Relaxed structures: Ti(0001) on LaScO3(100) (orthorhombic perovskite structure)

The metal film is strained to fit the substrate, and the learned potential PET-MAD placed it. DFT then relaxed the substrate's upper half and the film's two nearest planes, with the rest of the film rigid.

The substrate's slab alone (16 La, 48 O and 16 Sc atoms), relaxed in r2SCAN+rVV10:
80
Lattice="0 5.6646 0 -16.1427 0 0 0 0 30.2134" pbc="T T F"
O -16.024 0.891 5.5
O -12.227 0.891 5.501
O -7.952 0.891 5.5
O -4.155 0.891 5.501
O -14.126 3.338 6.114
O -6.054 3.338 6.114
La -10.09 0.109 6.211
La -2.018 0.109 6.211
Sc -16.042 2.668 6.434
Sc -12.209 2.668 6.433
Sc -7.97 2.668 6.434
Sc -4.138 2.668 6.433
O -10.089 2.457 6.499
O -2.018 2.457 6.499
La -14.126 5.635 6.536
La -6.055 5.635 6.536
O -11.725 4.466 7.526
O -8.454 4.466 7.526
O -3.653 4.466 7.526
O -0.382 4.466 7.526
O -15.73 1.718 8.153
O -12.518 1.719 8.154
O -7.659 1.718 8.153
O -4.447 1.719 8.154
La -10.09 2.933 8.971
La -2.019 2.933 8.971
O -14.125 5.099 9.076
O -6.054 5.099 9.076
Sc -16.12 5.636 9.234
Sc -12.13 5.636 9.233
Sc -8.049 5.636 9.234
Sc -4.059 5.636 9.233
O -10.089 0.529 9.326
O -2.018 0.529 9.326
La -14.125 2.774 9.602
La -6.054 2.774 9.602
O -11.69 3.99 10.446
O -8.489 3.99 10.446
O -3.618 3.99 10.446
O -0.418 3.99 10.446
O -15.725 1.158 10.974
O -12.525 1.158 10.974
O -7.654 1.158 10.974
O -4.453 1.158 10.974
La -10.09 5.606 11.819
La -2.019 5.606 11.819
O -14.126 3.361 12.096
O -6.054 3.361 12.096
Sc -12.085 2.803 12.186
Sc -8.095 2.803 12.186
Sc -4.013 2.803 12.186
Sc -0.024 2.803 12.186
O -10.09 2.267 12.344
O -2.019 2.267 12.344
La -14.125 0.102 12.449
La -6.053 0.102 12.449
O -8.485 4.549 13.267
O -0.414 4.549 13.267
O -11.697 4.551 13.266
O -3.626 4.551 13.266
O -15.762 1.632 13.892
O -12.49 1.633 13.892
O -7.69 1.632 13.892
O -4.419 1.633 13.892
La -10.089 2.802 14.883
La -2.017 2.802 14.883
O -14.126 5.29 14.921
O -6.054 5.29 14.921
Sc -12.006 5.5 14.986
Sc -8.174 5.5 14.986
Sc -3.935 5.5 14.986
Sc -0.102 5.5 14.986
La -14.125 2.941 15.206
La -6.054 2.941 15.206
O -10.09 0.505 15.306
O -2.018 0.505 15.306
O -11.988 3.723 15.918
O -8.191 3.723 15.919
O -3.917 3.723 15.918
O -0.119 3.723 15.919

The strained film alone (48 Ti atoms), relaxed in r2SCAN+rVV10:
48
Lattice="0 5.6646 0 -16.1427 0 0 0 0 30.2134" pbc="T T F"
Ti -15.149 0.372 18.212
Ti -9.768 0.372 18.212
Ti -4.388 0.372 18.212
Ti -12.459 1.788 18.212
Ti -7.078 1.788 18.212
Ti -1.697 1.788 18.212
Ti -15.149 3.204 18.212
Ti -9.768 3.204 18.212
Ti -4.388 3.204 18.212
Ti -12.459 4.62 18.212
Ti -7.078 4.621 18.212
Ti -1.697 4.621 18.212
Ti -11.404 0.372 20.332
Ti -6.023 0.372 20.332
Ti -0.642 0.372 20.332
Ti -14.094 1.789 20.332
Ti -8.713 1.789 20.332
Ti -3.332 1.789 20.332
Ti -11.404 3.205 20.332
Ti -6.023 3.205 20.332
Ti -0.642 3.205 20.332
Ti -14.094 4.621 20.332
Ti -8.713 4.621 20.332
Ti -3.332 4.621 20.332
Ti -15.29 0.373 22.7
Ti -9.909 0.373 22.7
Ti -4.528 0.373 22.7
Ti -12.6 1.789 22.7
Ti -7.219 1.789 22.7
Ti -1.838 1.789 22.7
Ti -15.29 3.205 22.7
Ti -9.909 3.205 22.7
Ti -4.528 3.205 22.7
Ti -12.6 4.622 22.7
Ti -7.219 4.622 22.7
Ti -1.838 4.622 22.7
Ti -11.703 0.373 25.013
Ti -6.322 0.373 25.013
Ti -0.941 0.373 25.013
Ti -14.393 1.789 25.013
Ti -9.012 1.789 25.013
Ti -3.631 1.789 25.013
Ti -11.703 3.205 25.013
Ti -6.322 3.205 25.013
Ti -0.941 3.205 25.013
Ti -14.393 4.621 25.013
Ti -9.012 4.621 25.013
Ti -3.631 4.621 25.013
